Relaxed structures from a DFT study of these cases:
- a 2-atom W cluster on bare TiC(100)
- a single W adatom on bare TiC(100)
- a 3-atom W cluster on bare TiC(100)
- a 4-atom W cluster on bare TiC(100)
- a 5-atom W cluster on bare TiC(100)
- a 6-atom W cluster on bare TiC(100)

They can include metastable forms and reference structures, such as a clean host or a free molecule. Learned potentials proposed many of the starting structures, and made any amorphous part.

A slab (C52Ti52W4), relaxed in PBEsol with the first 52 atoms held:
108
Lattice="11.0156 0 0 0 11.0156 0 0 0 25" pbc="T T F"
C 0 0 2
Ti 2.118 0.424 2
C 4.237 0.847 2
Ti 6.355 1.271 2
C 8.474 1.695 2
Ti 10.592 2.118 2
C 1.695 2.542 2
Ti 3.813 2.966 2
C 5.932 3.389 2
Ti 8.05 3.813 2
C 10.168 4.237 2
Ti 1.271 4.66 2
C 3.389 5.084 2
Ti 5.508 5.508 2
C 7.626 5.932 2
Ti 9.745 6.355 2
C 0.847 6.779 2
Ti 2.966 7.202 2
C 5.084 7.626 2
Ti 7.202 8.05 2
C 9.321 8.474 2
Ti 0.424 8.897 2
C 2.542 9.321 2
Ti 4.66 9.745 2
C 6.779 10.168 2
Ti 8.897 10.592 2
Ti 0 0 4.16
C 2.118 0.424 4.16
Ti 4.237 0.847 4.16
C 6.355 1.271 4.16
Ti 8.474 1.695 4.16
C 10.592 2.118 4.16
Ti 1.695 2.542 4.16
C 3.813 2.966 4.16
Ti 5.932 3.389 4.16
C 8.05 3.813 4.16
Ti 10.168 4.237 4.16
C 1.271 4.66 4.16
Ti 3.389 5.084 4.16
C 5.508 5.508 4.16
Ti 7.626 5.932 4.16
C 9.745 6.355 4.16
Ti 0.847 6.779 4.16
C 2.966 7.202 4.16
Ti 5.084 7.626 4.16
C 7.202 8.05 4.16
Ti 9.321 8.474 4.16
C 0.424 8.897 4.16
Ti 2.542 9.321 4.16
C 4.66 9.745 4.16
Ti 6.779 10.168 4.16
C 8.897 10.592 4.16
C 0 0.005 6.302
Ti 2.122 0.429 6.265
C 4.234 0.849 6.29
Ti 6.354 1.27 6.277
C 8.474 1.693 6.311
Ti 10.591 2.12 6.274
C 1.694 2.545 6.289
Ti 3.811 2.965 6.266
C 5.93 3.385 6.293
Ti 8.05 3.813 6.278
C 10.167 4.24 6.311
Ti 1.27 4.658 6.271
C 3.39 5.081 6.288
Ti 5.504 5.499 6.269
C 7.628 5.929 6.323
Ti 9.741 6.358 6.28
C 0.847 6.778 6.3
Ti 2.963 7.2 6.26
C 5.078 7.624 6.293
Ti 7.203 8.05 6.28
C 9.323 8.474 6.262
Ti 0.433 8.901 6.265
C 2.546 9.324 6.287
Ti 4.653 9.749 6.269
C 6.782 10.169 6.321
Ti 8.894 10.588 6.28
Ti 4.218 0.86 8.349
Ti 1.704 2.548 8.346
Ti 5.912 3.373 8.348
Ti 3.387 5.071 8.345
Ti 0.906 6.772 8.348
Ti 5.013 7.611 8.328
Ti 9.4 8.49 8.324
Ti 2.544 9.329 8.345
Ti 0.057 0.032 8.351
Ti 8.47 1.722 8.372
Ti 10.186 4.211 8.37
Ti 7.573 5.853 8.41
Ti 6.703 10.219 8.406
C 2.122 0.437 8.457
C 6.336 1.282 8.464
C 10.602 2.139 8.465
C 3.806 2.964 8.457
C 8.04 3.785 8.468
C 1.283 4.654 8.463
C 5.484 5.482 8.466
C 2.961 7.196 8.452
C 7.113 8.03 8.475
C 0.476 8.912 8.462
C 4.635 9.759 8.468
C 9.783 6.355 8.593
C 8.934 10.607 8.594
W 7.313 8.073 10.44
W 9.502 7.046 10.52
W 8.941 9.86 10.519
W 8.89 8.387 12.448

A slab (C52Ti52W5, net moment 3 μB), relaxed in r2SCAN+rVV10 with the first 52 atoms held:
109
Lattice="11.0156 0 0 0 11.0156 0 0 0 25" pbc="T T F"
C 0 0 2
Ti 2.118 0.424 2
C 4.237 0.847 2
Ti 6.355 1.271 2
C 8.474 1.695 2
Ti 10.592 2.118 2
C 1.695 2.542 2
Ti 3.813 2.966 2
C 5.932 3.389 2
Ti 8.05 3.813 2
C 10.168 4.237 2
Ti 1.271 4.66 2
C 3.389 5.084 2
Ti 5.508 5.508 2
C 7.626 5.932 2
Ti 9.745 6.355 2
C 0.847 6.779 2
Ti 2.966 7.202 2
C 5.084 7.626 2
Ti 7.202 8.05 2
C 9.321 8.474 2
Ti 0.424 8.897 2
C 2.542 9.321 2
Ti 4.66 9.745 2
C 6.779 10.168 2
Ti 8.897 10.592 2
Ti 0 0 4.16
C 2.118 0.424 4.16
Ti 4.237 0.847 4.16
C 6.355 1.271 4.16
Ti 8.474 1.695 4.16
C 10.592 2.118 4.16
Ti 1.695 2.542 4.16
C 3.813 2.966 4.16
Ti 5.932 3.389 4.16
C 8.05 3.813 4.16
Ti 10.168 4.237 4.16
C 1.271 4.66 4.16
Ti 3.389 5.084 4.16
C 5.508 5.508 4.16
Ti 7.626 5.932 4.16
C 9.745 6.355 4.16
Ti 0.847 6.779 4.16
C 2.966 7.202 4.16
Ti 5.084 7.626 4.16
C 7.202 8.05 4.16
Ti 9.321 8.474 4.16
C 0.424 8.897 4.16
Ti 2.542 9.321 4.16
C 4.66 9.745 4.16
Ti 6.779 10.168 4.16
C 8.897 10.592 4.16
Ti 6.366 1.276 6.234
Ti 2.11 0.418 6.27
C 4.252 0.844 6.344
C 8.463 1.699 6.349
Ti 10.601 2.119 6.292
C 1.68 2.536 6.338
Ti 3.792 2.957 6.287
C 5.953 3.383 6.253
Ti 8.039 3.804 6.26
Ti 1.266 4.663 6.299
C 3.373 5.092 6.273
Ti 5.51 5.545 6.288
Ti 9.741 6.341 6.31
C 0.835 6.769 6.348
Ti 2.958 7.207 6.298
C 5.095 7.646 6.329
Ti 7.213 8.055 6.289
C 9.321 8.473 6.325
Ti 0.419 8.89 6.281
C 2.541 9.319 6.323
Ti 4.679 9.754 6.293
Ti 8.901 10.58 6.286
C 0.009 11.005 6.313
C 10.156 4.229 6.378
C 7.63 5.931 6.366
C 6.784 10.187 6.353
Ti 5.837 3.509 8.272
Ti 3.357 5.098 8.315
Ti 4.195 0.772 8.406
Ti 8.606 1.599 8.412
Ti 1.645 2.47 8.424
Ti 0.786 6.807 8.436
Ti 5.127 7.698 8.406
Ti 9.333 8.482 8.394
Ti 2.527 9.357 8.368
Ti 6.818 10.146 8.445
Ti 0.02 10.972 8.377
C 2.139 0.403 8.51
C 10.605 2.085 8.497
C 3.808 2.925 8.452
Ti 10.155 4.216 8.469
C 5.503 5.558 8.52
Ti 7.666 5.998 8.454
C 9.73 6.353 8.516
C 2.956 7.245 8.532
C 7.219 8.071 8.532
C 0.417 8.891 8.517
C 4.675 9.763 8.509
C 8.926 10.578 8.496
C 1.25 4.633 8.729
C 8.042 3.723 8.95
C 6.455 1.313 9.05
W 6.855 2.774 10.278
W 4.014 3.141 10.406
W 5.024 5.327 10.479
W 3.104 6.962 10.481
W 2.127 4.79 10.615

A slab (C52Ti52W5, net moment 2.4 μB), relaxed in r2SCAN+rVV10 with the first 52 atoms held:
109
Lattice="11.0156 0 0 0 11.0156 0 0 0 25" pbc="T T F"
C 0 0 2
Ti 2.118 0.424 2
C 4.237 0.847 2
Ti 6.355 1.271 2
C 8.474 1.695 2
Ti 10.592 2.118 2
C 1.695 2.542 2
Ti 3.813 2.966 2
C 5.932 3.389 2
Ti 8.05 3.813 2
C 10.168 4.237 2
Ti 1.271 4.66 2
C 3.389 5.084 2
Ti 5.508 5.508 2
C 7.626 5.932 2
Ti 9.745 6.355 2
C 0.847 6.779 2
Ti 2.966 7.202 2
C 5.084 7.626 2
Ti 7.202 8.05 2
C 9.321 8.474 2
Ti 0.424 8.897 2
C 2.542 9.321 2
Ti 4.66 9.745 2
C 6.779 10.168 2
Ti 8.897 10.592 2
Ti 0 0 4.16
C 2.118 0.424 4.16
Ti 4.237 0.847 4.16
C 6.355 1.271 4.16
Ti 8.474 1.695 4.16
C 10.592 2.118 4.16
Ti 1.695 2.542 4.16
C 3.813 2.966 4.16
Ti 5.932 3.389 4.16
C 8.05 3.813 4.16
Ti 10.168 4.237 4.16
C 1.271 4.66 4.16
Ti 3.389 5.084 4.16
C 5.508 5.508 4.16
Ti 7.626 5.932 4.16
C 9.745 6.355 4.16
Ti 0.847 6.779 4.16
C 2.966 7.202 4.16
Ti 5.084 7.626 4.16
C 7.202 8.05 4.16
Ti 9.321 8.474 4.16
C 0.424 8.897 4.16
Ti 2.542 9.321 4.16
C 4.66 9.745 4.16
Ti 6.779 10.168 4.16
C 8.897 10.592 4.16
Ti 2.118 0.419 6.308
C 4.247 0.851 6.336
Ti 6.361 1.27 6.286
C 8.474 1.697 6.318
Ti 10.585 2.118 6.284
C 1.692 2.539 6.326
Ti 3.82 2.972 6.294
C 5.933 3.401 6.344
Ti 8.046 3.814 6.293
C 10.167 4.231 6.317
Ti 1.262 4.653 6.273
C 3.398 5.071 6.334
Ti 5.503 5.513 6.286
C 7.621 5.929 6.34
Ti 9.743 6.353 6.282
C 0.833 6.77 6.329
Ti 2.973 7.194 6.305
C 5.102 7.628 6.304
Ti 7.2 8.048 6.292
C 9.332 8.476 6.335
Ti 0.414 8.903 6.29
C 2.538 9.324 6.283
Ti 4.665 9.755 6.295
C 6.78 10.177 6.336
Ti 8.905 10.596 6.288
C 11.007 11.012 6.34
Ti 2.543 9.314 8.328
Ti 10.955 0.037 8.436
Ti 4.282 0.903 8.422
Ti 8.476 1.708 8.389
Ti 1.669 2.576 8.373
Ti 5.963 3.348 8.415
Ti 10.154 4.213 8.387
Ti 3.346 5.01 8.436
Ti 7.694 5.925 8.41
Ti 0.774 6.704 8.396
C 2.924 7.169 8.404
Ti 5.157 7.687 8.399
Ti 9.282 8.467 8.402
Ti 6.846 10.2 8.4
C 2.114 0.458 8.536
C 6.365 1.298 8.508
C 10.576 2.12 8.509
C 3.814 2.954 8.502
C 8.06 3.811 8.504
C 1.258 4.641 8.507
C 9.724 6.336 8.5
C 7.252 8.072 8.502
C 8.888 10.609 8.502
C 4.691 9.755 8.625
C 5.518 5.499 8.732
C 0.407 8.882 8.697
W 3.03 7.251 10.346
W 2.202 0.147 10.494
W 5.239 6.199 10.502
W 4.052 9.507 10.538
W 1.096 9.075 10.585

A slab (C52Ti52W5), relaxed in r2SCAN+rVV10 with the first 52 atoms held:
109
Lattice="11.0156 0 0 0 11.0156 0 0 0 25" pbc="T T F"
C 0 0 2
Ti 2.118 0.424 2
C 4.237 0.847 2
Ti 6.355 1.271 2
C 8.474 1.695 2
Ti 10.592 2.118 2
C 1.695 2.542 2
Ti 3.813 2.966 2
C 5.932 3.389 2
Ti 8.05 3.813 2
C 10.168 4.237 2
Ti 1.271 4.66 2
C 3.389 5.084 2
Ti 5.508 5.508 2
C 7.626 5.932 2
Ti 9.745 6.355 2
C 0.847 6.779 2
Ti 2.966 7.202 2
C 5.084 7.626 2
Ti 7.202 8.05 2
C 9.321 8.474 2
Ti 0.424 8.897 2
C 2.542 9.321 2
Ti 4.66 9.745 2
C 6.779 10.168 2
Ti 8.897 10.592 2
Ti 0 0 4.16
C 2.118 0.424 4.16
Ti 4.237 0.847 4.16
C 6.355 1.271 4.16
Ti 8.474 1.695 4.16
C 10.592 2.118 4.16
Ti 1.695 2.542 4.16
C 3.813 2.966 4.16
Ti 5.932 3.389 4.16
C 8.05 3.813 4.16
Ti 10.168 4.237 4.16
C 1.271 4.66 4.16
Ti 3.389 5.084 4.16
C 5.508 5.508 4.16
Ti 7.626 5.932 4.16
C 9.745 6.355 4.16
Ti 0.847 6.779 4.16
C 2.966 7.202 4.16
Ti 5.084 7.626 4.16
C 7.202 8.05 4.16
Ti 9.321 8.474 4.16
C 0.424 8.897 4.16
Ti 2.542 9.321 4.16
C 4.66 9.745 4.16
Ti 6.779 10.168 4.16
C 8.897 10.592 4.16
C 0.003 0.004 6.314
Ti 2.118 0.424 6.282
C 4.234 0.844 6.314
Ti 6.351 1.272 6.284
C 8.475 1.695 6.325
Ti 10.598 2.115 6.285
C 1.698 2.54 6.314
Ti 3.81 2.96 6.285
C 5.931 3.387 6.343
Ti 8.05 3.816 6.299
C 10.171 4.237 6.343
Ti 1.27 4.657 6.284
C 3.39 5.083 6.325
Ti 5.511 5.507 6.299
C 7.626 5.932 6.321
Ti 9.741 6.356 6.299
C 0.847 6.78 6.325
Ti 2.967 7.206 6.284
C 5.082 7.626 6.343
Ti 7.202 8.046 6.299
C 9.321 8.476 6.343
Ti 0.426 8.903 6.285
C 2.538 9.323 6.314
Ti 4.655 9.747 6.285
C 6.777 10.168 6.325
Ti 8.901 10.591 6.284
Ti 0.022 0.018 8.386
Ti 4.214 0.83 8.386
Ti 8.492 1.643 8.381
Ti 1.713 2.519 8.386
Ti 5.865 3.293 8.425
Ti 10.265 4.17 8.425
Ti 3.338 5.065 8.381
Ti 7.626 5.931 8.438
Ti 0.898 6.798 8.381
Ti 4.988 7.692 8.425
Ti 9.387 8.57 8.425
Ti 2.524 9.343 8.386
Ti 6.76 10.22 8.381
C 2.118 0.424 8.497
C 6.345 1.252 8.502
C 10.611 2.107 8.502
C 3.801 2.947 8.502
C 1.29 4.65 8.502
C 2.946 7.213 8.502
C 0.435 8.916 8.502
C 4.642 9.756 8.502
C 8.908 10.611 8.502
C 8.062 3.759 8.591
C 5.454 5.496 8.591
C 9.799 6.367 8.591
C 7.191 8.104 8.592
W 7.974 4.189 10.531
W 5.885 5.583 10.531
W 9.368 6.28 10.531
W 7.278 7.674 10.531
W 7.626 5.931 12.332

A slab (C52Ti52W5, net moment 2.3 μB), relaxed in RPBE with the first 52 atoms held:
109
Lattice="11.0156 0 0 0 11.0156 0 0 0 25" pbc="T T F"
C 0 0 2
Ti 2.118 0.424 2
C 4.237 0.847 2
Ti 6.355 1.271 2
C 8.474 1.695 2
Ti 10.592 2.118 2
C 1.695 2.542 2
Ti 3.813 2.966 2
C 5.932 3.389 2
Ti 8.05 3.813 2
C 10.168 4.237 2
Ti 1.271 4.66 2
C 3.389 5.084 2
Ti 5.508 5.508 2
C 7.626 5.932 2
Ti 9.745 6.355 2
C 0.847 6.779 2
Ti 2.966 7.202 2
C 5.084 7.626 2
Ti 7.202 8.05 2
C 9.321 8.474 2
Ti 0.424 8.897 2
C 2.542 9.321 2
Ti 4.66 9.745 2
C 6.779 10.168 2
Ti 8.897 10.592 2
Ti 0 0 4.16
C 2.118 0.424 4.16
Ti 4.237 0.847 4.16
C 6.355 1.271 4.16
Ti 8.474 1.695 4.16
C 10.592 2.118 4.16
Ti 1.695 2.542 4.16
C 3.813 2.966 4.16
Ti 5.932 3.389 4.16
C 8.05 3.813 4.16
Ti 10.168 4.237 4.16
C 1.271 4.66 4.16
Ti 3.389 5.084 4.16
C 5.508 5.508 4.16
Ti 7.626 5.932 4.16
C 9.745 6.355 4.16
Ti 0.847 6.779 4.16
C 2.966 7.202 4.16
Ti 5.084 7.626 4.16
C 7.202 8.05 4.16
Ti 9.321 8.474 4.16
C 0.424 8.897 4.16
Ti 2.542 9.321 4.16
C 4.66 9.745 4.16
Ti 6.779 10.168 4.16
C 8.897 10.592 4.16
Ti 6.365 1.275 6.238
Ti 2.111 0.417 6.297
Ti 10.597 2.12 6.323
Ti 3.797 2.956 6.319
C 5.952 3.382 6.288
Ti 8.042 3.807 6.271
Ti 1.266 4.662 6.322
C 3.375 5.09 6.309
Ti 5.512 5.537 6.322
Ti 9.741 6.341 6.34
Ti 2.959 7.204 6.331
Ti 7.211 8.056 6.318
Ti 0.419 8.891 6.309
C 2.542 9.318 6.35
Ti 4.678 9.754 6.321
Ti 8.897 10.584 6.316
C 0.006 11.006 6.34
C 4.251 0.844 6.371
C 8.461 1.701 6.383
C 1.681 2.538 6.368
C 10.156 4.23 6.404
C 7.631 5.93 6.396
C 0.837 6.768 6.379
C 5.095 7.643 6.36
C 9.32 8.474 6.353
C 6.783 10.189 6.383
Ti 5.865 3.481 8.336
Ti 3.361 5.087 8.383
Ti 9.334 8.484 8.444
Ti 2.527 9.356 8.42
Ti 0.018 10.976 8.426
Ti 4.192 0.771 8.461
Ti 8.591 1.609 8.479
Ti 1.643 2.469 8.476
C 3.82 2.918 8.517
Ti 10.154 4.219 8.53
Ti 7.671 6 8.515
Ti 0.789 6.809 8.493
Ti 5.129 7.697 8.462
Ti 6.816 10.152 8.51
C 2.135 0.404 8.582
C 10.598 2.084 8.559
C 5.506 5.542 8.588
C 9.732 6.358 8.582
C 2.957 7.242 8.608
C 7.221 8.075 8.608
C 0.415 8.894 8.588
C 4.675 9.761 8.581
C 8.919 10.586 8.567
C 1.246 4.631 8.837
C 8.075 3.73 9.092
C 6.462 1.323 9.261
W 6.868 2.845 10.438
W 4.017 3.116 10.494
W 5.059 5.314 10.564
W 3.121 6.974 10.577
W 2.128 4.783 10.731

A slab (C52Ti52W5, net moment 1.7 μB), relaxed in PBEsol with the first 52 atoms held:
109
Lattice="11.0156 0 0 0 11.0156 0 0 0 25" pbc="T T F"
C 0 0 2
Ti 2.118 0.424 2
C 4.237 0.847 2
Ti 6.355 1.271 2
C 8.474 1.695 2
Ti 10.592 2.118 2
C 1.695 2.542 2
Ti 3.813 2.966 2
C 5.932 3.389 2
Ti 8.05 3.813 2
C 10.168 4.237 2
Ti 1.271 4.66 2
C 3.389 5.084 2
Ti 5.508 5.508 2
C 7.626 5.932 2
Ti 9.745 6.355 2
C 0.847 6.779 2
Ti 2.966 7.202 2
C 5.084 7.626 2
Ti 7.202 8.05 2
C 9.321 8.474 2
Ti 0.424 8.897 2
C 2.542 9.321 2
Ti 4.66 9.745 2
C 6.779 10.168 2
Ti 8.897 10.592 2
Ti 0 0 4.16
C 2.118 0.424 4.16
Ti 4.237 0.847 4.16
C 6.355 1.271 4.16
Ti 8.474 1.695 4.16
C 10.592 2.118 4.16
Ti 1.695 2.542 4.16
C 3.813 2.966 4.16
Ti 5.932 3.389 4.16
C 8.05 3.813 4.16
Ti 10.168 4.237 4.16
C 1.271 4.66 4.16
Ti 3.389 5.084 4.16
C 5.508 5.508 4.16
Ti 7.626 5.932 4.16
C 9.745 6.355 4.16
Ti 0.847 6.779 4.16
C 2.966 7.202 4.16
Ti 5.084 7.626 4.16
C 7.202 8.05 4.16
Ti 9.321 8.474 4.16
C 0.424 8.897 4.16
Ti 2.542 9.321 4.16
C 4.66 9.745 4.16
Ti 6.779 10.168 4.16
C 8.897 10.592 4.16
Ti 6.366 1.278 6.229
C 5.95 3.385 6.218
C 3.374 5.092 6.244
Ti 2.11 0.416 6.254
C 4.249 0.843 6.315
C 8.466 1.698 6.32
Ti 10.6 2.118 6.272
C 1.68 2.535 6.312
Ti 3.791 2.956 6.26
Ti 8.041 3.804 6.254
C 10.157 4.229 6.347
Ti 1.268 4.662 6.29
Ti 5.51 5.545 6.266
C 7.63 5.932 6.337
Ti 9.742 6.342 6.289
C 0.836 6.77 6.323
Ti 2.958 7.208 6.278
C 5.095 7.648 6.304
Ti 7.212 8.056 6.27
C 9.322 8.472 6.299
Ti 0.42 8.89 6.265
C 2.542 9.319 6.298
Ti 4.677 9.755 6.274
C 6.785 10.186 6.325
Ti 8.901 10.58 6.267
C 0.007 11.005 6.288
Ti 5.84 3.503 8.219
Ti 3.356 5.088 8.277
Ti 2.53 9.358 8.335
Ti 0.019 10.976 8.336
Ti 4.197 0.78 8.367
Ti 8.6 1.604 8.373
Ti 1.646 2.469 8.382
C 3.806 2.924 8.397
Ti 10.157 4.216 8.424
Ti 7.667 5.994 8.41
Ti 0.789 6.807 8.396
Ti 5.13 7.7 8.368
Ti 9.333 8.481 8.352
Ti 6.817 10.15 8.398
C 2.134 0.403 8.475
C 10.604 2.084 8.46
C 5.503 5.558 8.474
C 9.731 6.354 8.478
C 2.958 7.24 8.482
C 7.22 8.073 8.493
C 0.416 8.893 8.481
C 4.676 9.763 8.476
C 8.923 10.58 8.46
C 1.25 4.635 8.682
C 8.04 3.728 8.883
C 6.444 1.332 8.98
W 6.85 2.798 10.227
W 4.021 3.131 10.34
W 5.048 5.311 10.409
W 3.113 6.958 10.416
W 2.141 4.782 10.556

A slab (C52Ti52W5), relaxed in RPBE with the first 52 atoms held:
109
Lattice="11.0156 0 0 0 11.0156 0 0 0 25" pbc="T T F"
C 0 0 2
Ti 2.118 0.424 2
C 4.237 0.847 2
Ti 6.355 1.271 2
C 8.474 1.695 2
Ti 10.592 2.118 2
C 1.695 2.542 2
Ti 3.813 2.966 2
C 5.932 3.389 2
Ti 8.05 3.813 2
C 10.168 4.237 2
Ti 1.271 4.66 2
C 3.389 5.084 2
Ti 5.508 5.508 2
C 7.626 5.932 2
Ti 9.745 6.355 2
C 0.847 6.779 2
Ti 2.966 7.202 2
C 5.084 7.626 2
Ti 7.202 8.05 2
C 9.321 8.474 2
Ti 0.424 8.897 2
C 2.542 9.321 2
Ti 4.66 9.745 2
C 6.779 10.168 2
Ti 8.897 10.592 2
Ti 0 0 4.16
C 2.118 0.424 4.16
Ti 4.237 0.847 4.16
C 6.355 1.271 4.16
Ti 8.474 1.695 4.16
C 10.592 2.118 4.16
Ti 1.695 2.542 4.16
C 3.813 2.966 4.16
Ti 5.932 3.389 4.16
C 8.05 3.813 4.16
Ti 10.168 4.237 4.16
C 1.271 4.66 4.16
Ti 3.389 5.084 4.16
C 5.508 5.508 4.16
Ti 7.626 5.932 4.16
C 9.745 6.355 4.16
Ti 0.847 6.779 4.16
C 2.966 7.202 4.16
Ti 5.084 7.626 4.16
C 7.202 8.05 4.16
Ti 9.321 8.474 4.16
C 0.424 8.897 4.16
Ti 2.542 9.321 4.16
C 4.66 9.745 4.16
Ti 6.779 10.168 4.16
C 8.897 10.592 4.16
C 0.002 0.003 6.34
Ti 2.118 0.424 6.307
C 4.235 0.844 6.34
Ti 6.352 1.273 6.31
Ti 10.597 2.116 6.312
C 1.698 2.54 6.34
Ti 3.811 2.961 6.312
Ti 8.05 3.818 6.33
Ti 1.269 4.657 6.31
Ti 5.512 5.508 6.33
Ti 9.74 6.355 6.33
Ti 2.967 7.206 6.31
Ti 7.202 8.046 6.33
Ti 0.426 8.902 6.312
C 2.539 9.323 6.34
Ti 4.656 9.747 6.312
Ti 8.9 10.59 6.31
C 8.475 1.696 6.352
C 5.932 3.388 6.372
C 10.169 4.237 6.372
C 3.39 5.083 6.352
C 7.626 5.932 6.356
C 0.846 6.78 6.352
C 5.083 7.626 6.372
C 9.321 8.475 6.372
C 6.778 10.167 6.352
Ti 0.022 0.016 8.436
Ti 4.215 0.831 8.436
Ti 8.492 1.644 8.433
Ti 1.711 2.52 8.436
Ti 3.339 5.066 8.433
Ti 0.898 6.797 8.433
Ti 2.526 9.343 8.436
Ti 6.761 10.219 8.433
Ti 5.866 3.296 8.482
Ti 10.261 4.172 8.482
Ti 7.626 5.931 8.513
Ti 4.991 7.691 8.482
Ti 9.386 8.567 8.482
C 2.118 0.424 8.565
C 6.344 1.251 8.57
C 10.612 2.105 8.57
C 3.799 2.946 8.57
C 1.291 4.649 8.57
C 2.946 7.214 8.57
C 0.437 8.917 8.57
C 4.64 9.758 8.57
C 8.908 10.612 8.57
C 8.062 3.757 8.672
C 5.452 5.496 8.672
C 9.8 6.367 8.672
C 7.191 8.106 8.672
W 7.978 4.172 10.632
W 5.867 5.58 10.632
W 9.386 6.284 10.632
W 7.274 7.691 10.632
W 7.626 5.932 12.457

A slab (C52Ti52W5), relaxed in PBEsol with the first 52 atoms held:
109
Lattice="11.0156 0 0 0 11.0156 0 0 0 25" pbc="T T F"
C 0 0 2
Ti 2.118 0.424 2
C 4.237 0.847 2
Ti 6.355 1.271 2
C 8.474 1.695 2
Ti 10.592 2.118 2
C 1.695 2.542 2
Ti 3.813 2.966 2
C 5.932 3.389 2
Ti 8.05 3.813 2
C 10.168 4.237 2
Ti 1.271 4.66 2
C 3.389 5.084 2
Ti 5.508 5.508 2
C 7.626 5.932 2
Ti 9.745 6.355 2
C 0.847 6.779 2
Ti 2.966 7.202 2
C 5.084 7.626 2
Ti 7.202 8.05 2
C 9.321 8.474 2
Ti 0.424 8.897 2
C 2.542 9.321 2
Ti 4.66 9.745 2
C 6.779 10.168 2
Ti 8.897 10.592 2
Ti 0 0 4.16
C 2.118 0.424 4.16
Ti 4.237 0.847 4.16
C 6.355 1.271 4.16
Ti 8.474 1.695 4.16
C 10.592 2.118 4.16
Ti 1.695 2.542 4.16
C 3.813 2.966 4.16
Ti 5.932 3.389 4.16
C 8.05 3.813 4.16
Ti 10.168 4.237 4.16
C 1.271 4.66 4.16
Ti 3.389 5.084 4.16
C 5.508 5.508 4.16
Ti 7.626 5.932 4.16
C 9.745 6.355 4.16
Ti 0.847 6.779 4.16
C 2.966 7.202 4.16
Ti 5.084 7.626 4.16
C 7.202 8.05 4.16
Ti 9.321 8.474 4.16
C 0.424 8.897 4.16
Ti 2.542 9.321 4.16
C 4.66 9.745 4.16
Ti 6.779 10.168 4.16
C 8.897 10.592 4.16
C 0.002 0.003 6.29
Ti 2.118 0.424 6.263
C 4.234 0.844 6.289
Ti 6.351 1.272 6.265
C 8.475 1.694 6.299
Ti 10.597 2.115 6.266
C 1.698 2.54 6.29
Ti 3.81 2.96 6.266
C 5.93 3.386 6.315
Ti 8.05 3.815 6.279
C 10.171 4.235 6.315
Ti 1.27 4.657 6.265
C 3.389 5.083 6.299
Ti 5.51 5.507 6.279
C 7.626 5.932 6.29
Ti 9.742 6.356 6.279
C 0.848 6.78 6.299
Ti 2.967 7.206 6.265
C 5.081 7.628 6.315
Ti 7.202 8.048 6.279
C 9.322 8.477 6.315
Ti 0.427 8.903 6.266
C 2.539 9.323 6.289
Ti 4.655 9.748 6.266
C 6.777 10.169 6.299
Ti 8.901 10.591 6.265
Ti 0.021 0.015 8.344
Ti 4.216 0.832 8.344
Ti 8.491 1.645 8.342
Ti 1.71 2.521 8.344
Ti 3.34 5.067 8.342
Ti 0.897 6.796 8.342
Ti 2.527 9.342 8.344
Ti 6.761 10.218 8.342
Ti 5.867 3.297 8.384
Ti 10.26 4.172 8.385
Ti 7.626 5.931 8.393
Ti 4.992 7.691 8.385
Ti 9.386 8.566 8.385
C 2.118 0.424 8.457
C 6.344 1.252 8.465
C 10.611 2.104 8.465
C 3.799 2.946 8.465
C 8.062 3.758 8.536
C 1.29 4.65 8.465
C 5.452 5.496 8.536
C 9.8 6.367 8.536
C 2.946 7.213 8.465
C 7.191 8.105 8.536
C 0.438 8.917 8.465
C 4.641 9.758 8.465
C 8.908 10.611 8.465
W 7.975 4.186 10.466
W 5.881 5.583 10.466
W 9.371 6.28 10.466
W 7.277 7.677 10.466
W 7.626 5.931 12.261
